Relaxed crystal structures

MnOs2 (P2/m), relaxed in r2SCAN:
{"group": "P2/m", "cell": {"a": 4.649, "b": 2.727, "c": 12.945, "beta": 90.14}, "sites": [["Mn", "2m", 0.1675, 0, 0.0838], ["Mn", "2m", 0.8301, 0, 0.2513], ["Os", "2n", 0.6601, 0.5, 0.083], ["Os", "2n", 0.3393, 0.5, 0.2492], ["Os", "2m", 0.1658, 0, 0.4162], ["Os", "2n", 0.6658, 0.5, 0.4172]]}

MnOs2 (Cmcm), relaxed in r2SCAN:
{"group": "Cmcm", "cell": {"a": 8.077, "b": 4.645, "c": 4.321}, "sites": [["Mn", "4c", 0, 0.3247, 0.25], ["Os", "8g", 0.3355, 0.3309, 0.25]]}
